Relaxed surfaces of FeTaMo8 (P4/m)

Miller indices refer to the conventional cell with roughly a = 7.0 Å, c = 3.1 Å. A slab's termination, or an adsorbate's site, needn't be the most stable one. Unless it was free, the lattice is the bulk crystal's, which may come from another functional.

A (100) slab (4 Fe, 32 Mo and 4 Ta atoms, net moment 11.2 μB), relaxed in r2SCAN:
40
Lattice="6.329 0 0 0 7.0041 0 0 0 28.9082" pbc="T T F"
Fe 0 0.087 7.737
Mo 1.578 2.15 8.276
Mo 4.751 2.15 8.276
Mo 0 4.141 8.794
Mo 3.165 4.187 8.86
Mo 1.605 6.273 9.533
Mo 4.724 6.273 9.533
Mo 0 1.382 10.224
Mo 3.165 1.359 10.192
Ta 1.587 3.508 10.965
Ta 4.742 3.508 10.965
Mo 0 5.642 11.664
Mo 3.165 5.64 11.714
Mo 1.583 0.686 12.372
Mo 4.746 0.686 12.372
Mo 3.165 2.741 13.097
Mo 0 2.756 13.103
Mo 1.585 4.918 13.767
Mo 4.744 4.918 13.767
Fe 0 7 14.436
Fe 3.165 0.004 14.472
Mo 1.579 2.086 15.141
Mo 4.75 2.086 15.141
Mo 3.165 4.248 15.805
Mo 0 4.263 15.812
Mo 1.582 6.318 16.536
Mo 4.747 6.318 16.536
Mo 0 1.364 17.194
Mo 3.165 1.362 17.244
Ta 1.578 3.496 17.943
Ta 4.751 3.496 17.943
Mo 0 5.645 18.716
Mo 3.165 5.622 18.685
Mo 1.56 0.731 19.376
Mo 4.769 0.731 19.376
Mo 0 2.817 20.049
Mo 3.165 2.864 20.114
Mo 1.586 4.854 20.633
Mo 4.743 4.854 20.633
Fe 3.165 6.917 21.171

A (100) slab (2 Fe, 16 Mo and 2 Ta atoms, net moment 5.7 μB), relaxed in r2SCAN with the first 8 atoms held:
20
Lattice="3.1645 0 0 0 7.0041 0 0 0 28.2247" pbc="T T F"
Mo 0 5.64 11.707
Mo 1.582 0.684 12.367
Mo 0 2.747 13.09
Mo 1.582 4.917 13.771
Fe 0 0 14.454
Mo 1.582 2.087 15.138
Mo 0 4.257 15.818
Mo 1.582 6.321 16.541
Fe 0 0.063 7.664
Mo 1.582 2.158 8.242
Mo 0 4.177 8.805
Mo 1.582 6.279 9.532
Mo 0 1.377 10.214
Ta 1.582 3.513 10.959
Mo 0 1.361 17.234
Ta 1.582 3.507 17.931
Mo 0 5.642 18.744
Mo 1.582 0.75 19.348
Mo 0 2.832 20.063
Mo 1.582 4.782 20.606

A (121) slab (5 Fe, 40 Mo and 5 Ta atoms, net moment 12.7 μB), relaxed in r2SCAN:
50
Lattice="7.6858 0 0 2.6059 9.0733 0 0 0 23.8978" pbc="T T F"
Ta 5.157 4.554 7.516
Mo 7.764 5.465 7.524
Fe 0.025 0.051 7.632
Mo 2.581 0.934 7.611
Mo 5.177 1.779 7.561
Mo 7.725 2.765 7.597
Mo 2.549 3.583 7.622
Mo 2.577 6.341 7.6
Mo 5.132 7.357 7.551
Mo 7.712 8.176 7.588
Mo 3.817 0.067 9.71
Mo 6.436 0.947 9.709
Mo 3.874 2.743 9.71
Mo 6.482 3.611 9.713
Mo 1.332 4.529 9.722
Mo 3.858 5.44 9.746
Ta 6.446 6.365 9.708
Mo 9.042 7.307 9.68
Mo 3.895 8.2 9.724
Fe 1.31 1.826 9.754
Mo 0.05 0.059 11.917
Mo 2.58 0.965 11.945
Mo 5.115 1.897 11.946
Mo 7.742 2.765 11.934
Fe 2.606 3.666 11.949
Ta 7.752 8.203 11.949
Mo 5.156 4.568 11.963
Mo 7.782 5.435 11.952
Mo 2.632 6.368 11.952
Mo 5.162 7.274 11.981
Fe 3.901 5.507 14.144
Mo 3.855 0.026 14.217
Ta 6.452 0.968 14.19
Mo 1.354 1.893 14.152
Mo 3.88 2.803 14.176
Mo 6.416 3.722 14.184
Mo 1.338 4.59 14.188
Mo 6.462 6.386 14.189
Mo 9.081 7.265 14.188
Mo 3.923 8.206 14.173
Mo 2.635 0.992 16.297
Mo 2.663 3.75 16.276
Mo 5.172 4.568 16.301
Mo 7.72 5.554 16.337
Mo 2.631 6.399 16.286
Fe 5.187 7.282 16.266
Mo 7.791 8.23 16.309
Mo 2.685 9.049 16.346
Mo 5.134 1.868 16.373
Ta 7.74 2.779 16.382

A (310) slab (5 Fe, 40 Mo and 5 Ta atoms, net moment 13.1 μB), relaxed in r2SCAN:
50
Lattice="3.1645 0 0 0 22.149 0 0 0 23.864" pbc="T T F"
Mo 0 2.186 7.536
Ta 1.582 4.434 7.513
Mo 0 19.941 7.5
Mo 1.582 0.019 7.6
Mo 0 6.772 7.645
Mo 1.582 8.878 7.612
Mo 0 10.997 7.611
Mo 1.582 13.234 7.607
Fe 0 15.492 7.609
Mo 1.582 17.786 7.569
Mo 0 13.296 9.649
Mo 0 17.686 9.646
Mo 0 0.059 9.747
Mo 1.582 2.225 9.716
Mo 0 4.407 9.74
Mo 1.582 6.673 9.706
Mo 1.582 11.032 9.706
Mo 1.582 15.511 9.702
Ta 1.582 19.946 9.721
Fe 0 8.867 9.772
Fe 0 2.215 11.932
Mo 1.582 4.408 11.911
Mo 0 6.671 11.893
Mo 1.582 8.859 11.923
Mo 0 11.022 11.92
Ta 1.582 13.289 11.932
Mo 0 15.557 11.944
Mo 1.582 17.72 11.941
Mo 1.582 0.021 11.953
Mo 0 19.908 11.971
Mo 0 0.023 14.124
Mo 1.582 2.205 14.148
Mo 0 4.371 14.117
Ta 1.582 6.633 14.143
Fe 0 17.712 14.092
Mo 0 8.893 14.218
Mo 1.582 11.067 14.162
Mo 0 13.283 14.215
Mo 1.582 15.547 14.158
Mo 1.582 19.905 14.158
Mo 0 19.807 16.219
Mo 0 2.243 16.328
Mo 1.582 4.411 16.264
Mo 1.582 8.793 16.295
Fe 0 11.086 16.255
Mo 1.582 13.344 16.257
Mo 0 15.582 16.253
Mo 1.582 17.701 16.252
Mo 0 6.637 16.364
Ta 1.582 22.145 16.351

A (210) slab (4 Fe, 32 Mo and 4 Ta atoms, net moment 10 μB), relaxed in r2SCAN with the first 15 atoms held:
40
Lattice="3.1645 0 0 0 15.6617 0 0 0 27.104" pbc="T T F"
Mo 1.582 3.454 11.469
Mo 0 1.285 11.745
Mo 1.582 14.702 12.107
Fe 0 12.529 12.429
Mo 1.582 10.357 12.751
Mo 0 8.112 13.113
Mo 1.582 5.943 13.389
Mo 0 3.816 13.715
Ta 1.582 1.566 13.995
Mo 0 14.978 14.276
Mo 1.582 12.851 14.602
Mo 0 10.682 14.878
Mo 1.582 8.437 15.24
Fe 0 6.265 15.562
Mo 1.582 4.092 15.884
Mo 0 0.625 7.649
Ta 1.582 14.09 7.774
Mo 0 11.858 8.091
Mo 1.582 9.723 8.456
Mo 0 7.517 8.662
Mo 1.582 5.415 9.023
Fe 0 3.199 9.334
Mo 1.582 0.973 9.55
Mo 0 14.369 9.982
Mo 1.582 12.21 10.244
Mo 0 10.068 10.581
Ta 1.582 7.825 10.872
Mo 0 5.592 11.122
Mo 0 1.874 16.256
Mo 1.582 15.341 16.506
Mo 0 13.197 16.861
Ta 1.582 10.951 17.098
Mo 0 8.685 17.444
Mo 1.582 6.537 17.712
Mo 0 4.408 17.968
Mo 1.582 2.224 18.286
Fe 0 15.652 18.577
Mo 1.582 13.381 18.919
Mo 0 11.217 19.307
Mo 1.582 9.175 19.446

A (110) slab (3 Fe, 24 Mo and 3 Ta atoms, net moment 7.8 μB), relaxed in r2SCAN with the first 10 atoms held:
30
Lattice="3.1645 0 0 0 9.9053 0 0 0 28.7802" pbc="T T F"
Mo 0 2.907 12.403
Mo 1.582 7.946 12.417
Mo 1.582 0.992 13.384
Mo 0 5.93 13.471
Mo 0 8.928 14.332
Mo 1.582 3.96 14.419
Mo 0 2.046 15.4
Mo 1.582 6.912 15.385
Ta 1.582 0 16.378
Fe 0 4.953 16.378
Mo 1.582 2.835 7.64
Mo 0 7.817 7.65
Mo 1.582 6.002 8.435
Mo 0 1.014 8.486
Mo 0 3.949 9.363
Mo 1.582 8.919 9.422
Mo 1.582 1.939 10.441
Mo 0 6.989 10.461
Ta 1.582 4.94 11.416
Fe 0 9.895 11.413
Mo 0 7.862 17.35
Mo 1.582 3.005 17.36
Mo 1.582 5.938 18.331
Mo 0 1.007 18.415
Mo 0 3.977 19.31
Mo 1.582 8.862 19.376
Mo 1.582 1.974 20.283
Mo 0 6.938 20.326
Fe 0 0.032 21.114
Ta 1.582 5.016 21.192

A (312) slab (8 Fe, 64 Mo and 8 Ta atoms, net moment 19.9 μB), relaxed in r2SCAN:
80
Lattice="10.3985 0 0 1.9261 11.5958 0 0 0 23.9731" pbc="T T F"
Mo 2.785 0.442 7.641
Mo 9.423 2.637 7.615
Ta 10.903 5.077 7.621
Mo 8.063 0.406 7.678
Mo 4.252 2.725 7.668
Mo 1.874 7.444 7.691
Mo 7.165 7.365 7.687
Mo 3.346 9.713 7.683
Mo 8.702 9.65 7.677
Fe 5.674 5 7.754
Mo 5.663 0.821 8.742
Mo 7.081 3.05 8.746
Mo 4.758 7.677 8.713
Ta 6.179 10.032 8.717
Mo 0.46 0.753 8.771
Mo 1.96 3.103 8.784
Mo 3.302 5.413 8.754
Mo 8.456 5.402 8.751
Mo 9.938 7.698 8.82
Fe 11.376 10.051 8.8
Mo 3.271 1.111 10.035
Ta 9.894 3.423 10.043
Mo 2.316 8.063 10.041
Mo 3.741 10.375 10.037
Mo 9.002 10.351 10.041
Mo 8.468 1.05 10.052
Fe 4.691 3.408 10.059
Mo 6.12 5.719 10.056
Mo 11.315 5.775 10.091
Mo 7.591 8.059 10.069
Mo 0.968 1.49 11.34
Mo 6.09 1.496 11.305
Mo 2.367 3.812 11.326
Mo 7.482 3.817 11.292
Mo 3.782 6.094 11.286
Mo 8.969 6.153 11.349
Ta 5.198 8.452 11.313
Fe 10.39 8.455 11.335
Mo 6.617 10.822 11.326
Mo 11.811 10.75 11.327
Fe 3.763 1.886 12.638
Mo 5.185 4.188 12.624
Mo 1.388 6.529 12.648
Mo 2.787 8.851 12.633
Mo 9.462 11.115 12.647
Mo 4.268 11.186 12.646
Ta 8.955 1.889 12.66
Mo 10.372 4.247 12.688
Mo 6.671 6.524 12.681
Mo 8.063 8.845 12.668
Mo 1.439 2.278 13.932
Mo 6.562 2.282 13.904
Mo 2.838 4.566 13.882
Mo 8.033 4.622 13.917
Ta 4.259 6.918 13.93
Fe 9.463 6.933 13.914
Mo 10.882 9.23 13.938
Mo 5.685 9.291 13.921
Mo 1.94 11.561 13.936
Mo 7.077 11.586 13.932
Fe 2.778 0.29 15.174
Mo 4.215 2.643 15.153
Mo 5.698 4.939 15.222
Mo 10.851 4.928 15.22
Mo 1.795 7.238 15.189
Mo 7.072 7.291 15.227
Mo 8.49 9.52 15.231
Mo 3.295 9.588 15.202
Ta 7.974 0.309 15.257
Mo 9.395 2.664 15.26
Fe 8.48 5.341 16.219
Mo 0.408 0.628 16.29
Mo 5.451 0.691 16.296
Mo 1.881 2.897 16.282
Mo 6.988 2.976 16.286
Mo 9.901 7.617 16.305
Mo 6.091 9.935 16.295
Mo 11.368 9.899 16.332
Ta 3.251 5.264 16.352
Mo 4.73 7.704 16.358

A (501) slab (8 Fe, 64 Mo and 8 Ta atoms, net moment 19.7 μB), relaxed in r2SCAN:
80
Lattice="7.0041 0 0 0 17.3035 0 0 0 23.9667" pbc="T T F"
Mo 2.724 2.404 7.609
Ta 3.579 14.467 7.632
Mo 0.741 0.659 7.679
Mo 4.903 4.121 7.663
Fe 0.03 5.918 7.724
Mo 2.148 7.629 7.702
Mo 4.285 9.283 7.683
Mo 6.381 11.002 7.734
Mo 1.408 12.705 7.733
Mo 5.731 16.173 7.669
Ta 3.513 0.031 8.732
Mo 5.641 1.814 8.72
Mo 0.704 3.521 8.743
Mo 2.791 5.306 8.699
Mo 4.894 7.005 8.751
Fe 0.023 8.696 8.809
Mo 2.111 10.451 8.798
Mo 4.289 12.135 8.8
Mo 6.334 13.845 8.806
Mo 1.391 15.581 8.837
Ta 3.46 2.906 10.041
Mo 5.591 4.662 9.996
Mo 2.739 8.137 10.044
Mo 4.899 9.834 10.032
Mo 1.353 1.151 10.082
Mo 0.666 6.389 10.061
Fe 6.978 11.531 10.115
Mo 2.066 13.282 10.068
Mo 4.218 14.993 10.093
Mo 6.294 16.727 10.063
Mo 4.237 0.597 11.335
Mo 6.299 2.336 11.31
Mo 1.352 4.072 11.33
Ta 3.492 5.811 11.312
Mo 5.633 7.562 11.279
Mo 0.679 9.291 11.327
Mo 2.76 11.025 11.304
Mo 4.926 12.74 11.32
Fe 6.994 14.453 11.326
Mo 2.086 16.184 11.334
Fe 0.01 0.073 12.641
Mo 2.078 1.787 12.647
Mo 6.325 5.236 12.64
Mo 5.652 10.455 12.637
Mo 2.767 13.93 12.631
Mo 4.918 15.646 12.633
Mo 4.244 3.502 12.663
Mo 1.371 6.965 12.688
Ta 3.512 8.716 12.655
Mo 0.705 12.19 12.657
Mo 4.938 1.245 13.899
Fe 0.026 2.996 13.852
Mo 2.105 4.693 13.935
Mo 4.265 6.39 13.923
Mo 6.338 8.138 13.905
Ta 3.544 11.621 13.926
Mo 5.651 13.376 13.885
Mo 0.711 15.104 13.903
Mo 2.786 16.838 13.874
Mo 1.413 9.865 13.971
Mo 5.613 16.25 15.129
Mo 0.671 0.682 15.161
Mo 2.715 2.391 15.167
Mo 4.893 4.076 15.169
Fe 6.981 5.831 15.158
Mo 2.111 7.522 15.215
Mo 6.3 11.006 15.223
Mo 1.364 12.713 15.247
Ta 3.492 14.496 15.235
Mo 4.213 9.221 15.267
Mo 5.596 1.822 16.234
Mo 0.623 3.525 16.232
Fe 6.974 8.609 16.242
Ta 3.425 0.06 16.334
Mo 2.719 5.244 16.284
Mo 4.857 6.898 16.264
Mo 2.101 10.406 16.304
Mo 6.264 13.868 16.288
Mo 1.273 15.657 16.298
Mo 4.28 12.123 16.358

A (101) slab (4 Fe, 32 Mo and 4 Ta atoms, net moment 10.9 μB), relaxed in r2SCAN:
40
Lattice="7.0041 0 0 0 7.6858 0 0 0 25.8725" pbc="T T F"
Mo 4.876 0.051 7.685
Mo 1.338 3.852 7.665
Mo 4.318 2.454 8.183
Mo 0.716 6.3 8.193
Ta 3.515 5.115 8.575
Fe 0.032 1.271 8.693
Mo 2.748 0.02 9.128
Mo 6.321 3.845 9.199
Mo 2.099 2.609 9.708
Mo 5.619 6.484 9.718
Mo 4.911 1.358 10.358
Mo 1.368 5.138 10.375
Mo 0.687 0.067 10.937
Mo 4.244 3.868 10.941
Fe 0.004 2.611 11.507
Ta 3.506 6.457 11.49
Mo 2.752 1.366 12.05
Mo 6.323 5.153 12.081
Mo 5.639 0.091 12.627
Mo 2.094 3.881 12.639
Mo 4.91 2.634 13.234
Mo 1.365 6.424 13.246
Mo 0.681 1.362 13.791
Mo 4.252 5.149 13.822
Ta 3.498 0.058 14.382
Fe 7 3.904 14.365
Mo 2.761 2.647 14.932
Mo 6.317 6.447 14.935
Mo 5.636 1.377 15.498
Mo 2.094 5.156 15.514
Mo 1.385 0.031 16.154
Mo 4.905 3.906 16.165
Mo 0.683 2.67 16.674
Mo 4.257 6.495 16.745
Fe 6.972 5.244 17.18
Ta 3.489 1.4 17.298
Mo 6.288 0.215 17.68
Mo 2.687 4.061 17.689
Mo 5.666 2.662 18.208
Mo 2.128 6.464 18.187

A (201) slab (5 Fe, 40 Mo and 5 Ta atoms, net moment 12.3 μB), relaxed in r2SCAN with the first 19 atoms held:
50
Lattice="7.0041 0 0 0 9.44 0 0 0 26.4145" pbc="T T F"
Mo 4.257 5.255 11.231
Mo 4.917 2.675 11.43
Mo 5.64 0.084 11.64
Mo 6.321 6.853 11.921
Fe 0 4.243 12.146
Mo 0.684 1.634 12.371
Mo 1.364 8.403 12.652
Mo 2.087 5.811 12.862
Mo 2.747 3.231 13.06
Ta 3.502 0.584 13.32
Mo 4.257 7.377 13.579
Mo 4.917 4.797 13.778
Mo 5.64 2.205 13.988
Mo 6.321 8.974 14.269
Fe 0 6.365 14.494
Mo 0.684 3.756 14.719
Mo 1.364 1.085 15
Mo 2.087 7.933 15.21
Mo 2.747 5.353 15.408
Fe 0.053 0.01 7.743
Mo 0.758 6.79 7.923
Mo 1.341 4.161 8.125
Mo 2.142 1.565 8.323
Mo 2.771 8.441 8.45
Ta 3.533 5.732 8.656
Mo 4.286 3.117 8.921
Mo 4.876 0.552 9.143
Mo 5.646 7.388 9.299
Mo 6.301 4.732 9.584
Fe 6.975 2.087 9.73
Mo 0.7 8.943 10.042
Mo 1.389 6.287 10.297
Mo 2.086 3.705 10.467
Mo 2.761 1.115 10.717
Ta 3.519 7.893 10.965
Ta 3.494 2.705 15.673
Mo 4.238 0.055 15.927
Mo 4.91 6.906 16.162
Mo 5.614 4.326 16.336
Mo 6.334 1.664 16.67
Fe 0.009 8.499 16.842
Mo 0.689 5.874 17.051
Mo 1.356 3.228 17.309
Mo 2.079 0.615 17.463
Mo 2.728 7.521 17.709
Ta 3.459 4.88 17.976
Mo 4.214 2.173 18.154
Mo 4.858 9.07 18.287
Mo 5.64 6.419 18.498
Mo 6.223 3.871 18.699

A (111) slab (8 Fe, 64 Mo and 8 Ta atoms, net moment 21.3 μB), relaxed in r2SCAN:
80
Lattice="7.6858 0 0 -2.6059 15.1492 0 0 0 25.5666" pbc="T T F"
Fe 7.544 0.027 7.757
Mo 6.364 2.351 7.942
Mo 4.996 9.992 7.966
Mo 3.829 12.345 8.142
Mo 5.089 4.798 8.16
Mo 3.805 7.125 8.434
Mo 2.468 14.713 8.373
Mo 3.946 1.88 8.613
Mo 2.646 9.486 8.633
Ta 2.53 4.305 8.788
Ta 1.243 11.882 8.78
Mo -0.083 14.311 9.029
Mo 1.248 6.736 9.059
Mo 1.271 1.529 9.324
Mo -0.009 9.075 9.378
Mo -0.063 3.842 9.57
Mo -1.371 11.399 9.589
Mo 6.351 6.312 9.824
Mo 5.064 13.847 9.855
Fe 6.382 1.117 10.162
Fe 5.093 8.689 10.168
Mo 5.081 3.506 10.378
Mo 3.776 11.063 10.422
Mo 2.521 13.489 10.643
Mo 3.822 5.921 10.658
Mo 3.83 0.698 10.907
Mo 2.53 8.272 10.928
Mo 2.556 3.047 11.185
Mo 1.255 10.614 11.199
Ta 1.225 5.45 11.424
Ta -0.072 13.021 11.423
Mo 1.203 0.279 11.682
Mo -0.096 7.851 11.684
Mo -0.058 2.63 11.978
Mo -1.361 10.205 11.997
Mo 6.325 4.979 12.242
Mo 5.022 12.541 12.273
Mo 5.064 7.414 12.51
Mo 3.763 14.985 12.49
Fe 5.083 2.197 12.778
Fe 3.774 9.769 12.788
Mo 3.792 4.553 13.057
Mo 2.488 12.131 13.077
Mo 2.532 6.988 13.325
Mo 1.229 14.574 13.293
Mo 2.532 1.762 13.57
Mo 1.229 9.336 13.588
Mo 1.267 4.115 13.883
Mo -0.032 11.687 13.884
Ta -0.054 6.516 14.143
Ta -1.363 14.095 14.144
Mo -0.084 1.352 14.367
Mo -1.385 8.919 14.382
Mo 6.327 3.695 14.639
Mo 5.027 11.268 14.66
Mo 5.035 6.045 14.909
Mo 3.73 13.627 14.924
Mo 5.081 0.904 15.145
Mo 3.775 8.46 15.188
Fe 3.764 3.278 15.398
Fe 2.475 10.849 15.404
Mo 2.506 5.654 15.743
Mo 1.187 13.269 15.712
Mo 2.542 0.568 15.977
Mo 1.234 8.124 15.997
Mo 1.18 2.891 16.189
Mo -0.1 10.437 16.243
Mo -0.076 5.23 16.508
Mo -1.351 12.805 16.538
Ta 7.614 0.084 16.786
Ta 6.327 7.661 16.779
Mo 6.211 2.48 16.933
Mo 4.911 10.087 16.954
Mo 5.052 4.841 17.133
Mo 3.783 12.403 17.194
Mo 3.768 7.169 17.406
Mo 2.422 14.77 17.425
Mo 3.861 1.974 17.601
Mo 2.493 9.616 17.625
Fe 1.312 11.939 17.81

A (211) slab (5 Fe, 40 Mo and 5 Ta atoms, net moment 12.6 μB), relaxed in r2SCAN with the first 18 atoms held:
50
Lattice="7.6858 0 0 -2.6059 9.0733 0 0 0 25.6002" pbc="T T F"
Mo -0.053 3.824 11.018
Mo 2.534 8.429 10.989
Mo 1.2 1.499 11.416
Mo 3.806 6.015 11.472
Fe 5.08 3.666 11.902
Ta -0.066 8.203 11.902
Mo 6.354 1.318 12.333
Mo 1.274 5.834 12.388
Mo 2.527 3.509 12.787
Mo 5.02 7.977 12.816
Mo 3.837 1.189 13.215
Mo -1.356 5.657 13.244
Mo -0.103 3.332 13.643
Mo 2.503 7.848 13.698
Ta 1.237 0.963 14.129
Fe 3.777 5.5 14.129
Mo 5.051 3.151 14.559
Mo -0.029 7.667 14.615
Ta 2.531 4.492 7.672
Fe 7.633 0 7.769
Mo 3.879 2.204 8.093
Mo -1.333 6.649 8.118
Mo -0.082 4.235 8.472
Mo 2.477 8.89 8.485
Mo 1.311 2.004 8.849
Mo 3.851 6.557 8.838
Mo -0.095 8.728 9.197
Mo 5.089 4.185 9.261
Fe 6.397 1.809 9.608
Ta 1.242 6.373 9.59
Mo 5.05 8.56 10.126
Mo 2.557 4.008 10.18
Mo 3.848 1.694 10.533
Mo -1.346 6.157 10.58
Mo 1.241 5.328 15.049
Mo 6.332 0.751 15.055
Mo 2.519 3.009 15.422
Mo 5.005 7.476 15.468
Mo -1.352 5.168 15.938
Mo 3.82 0.609 15.989
Fe 2.452 7.356 16.348
Ta -0.069 2.819 16.388
Mo 3.779 4.991 16.689
Mo 1.247 0.45 16.79
Mo 4.996 2.645 17.145
Mo -0.154 7.181 17.102
Mo 6.383 0.257 17.499
Mo 1.356 4.891 17.508
Mo 4.927 7.005 17.845
Mo 2.508 2.521 17.856

A (130) slab (5 Fe, 40 Mo and 5 Ta atoms, net moment 11.5 μB), relaxed in r2SCAN:
50
Lattice="3.1645 0 0 0 22.149 0 0 0 25.5726" pbc="T T F"
Mo 1.582 17.415 7.656
Mo 0 6.311 7.754
Mo 0 3.131 8.094
Mo 1.582 14.2 8.093
Ta 1.582 11.107 8.434
Fe 0 0.012 8.529
Mo 0 19.026 8.747
Mo 1.582 7.904 8.815
Mo 0 15.942 9.204
Mo 1.582 4.875 9.255
Mo 1.582 1.819 9.625
Mo 0 12.879 9.72
Mo 0 9.728 10.073
Mo 1.582 20.817 10.109
Fe 0 6.668 10.612
Ta 1.582 17.713 10.627
Mo 0 3.624 11.048
Mo 1.582 14.599 11.08
Mo 0 0.424 11.385
Mo 1.582 11.53 11.44
Mo 1.582 8.436 11.836
Mo 0 19.515 11.954
Mo 1.582 5.346 12.341
Mo 0 16.325 12.4
Ta 1.582 2.215 12.786
Fe 0 13.289 12.786
Mo 0 10.254 13.172
Mo 1.582 21.233 13.232
Mo 0 7.064 13.619
Mo 1.582 18.143 13.736
Mo 1.582 15.049 14.133
Mo 0 4.005 14.188
Mo 0 0.806 14.524
Mo 1.582 11.98 14.493
Ta 1.582 8.866 14.946
Fe 0 19.911 14.961
Mo 1.582 5.762 15.463
Mo 0 16.851 15.5
Mo 1.582 2.611 15.948
Mo 0 13.7 15.853
Mo 1.582 21.703 16.317
Mo 0 10.637 16.369
Mo 0 7.553 16.826
Mo 1.582 18.675 16.758
Fe 0 4.418 17.044
Ta 1.582 15.472 17.139
Mo 0 1.299 17.478
Mo 1.582 12.379 17.48
Mo 0 20.268 17.819
Mo 1.582 9.164 17.917
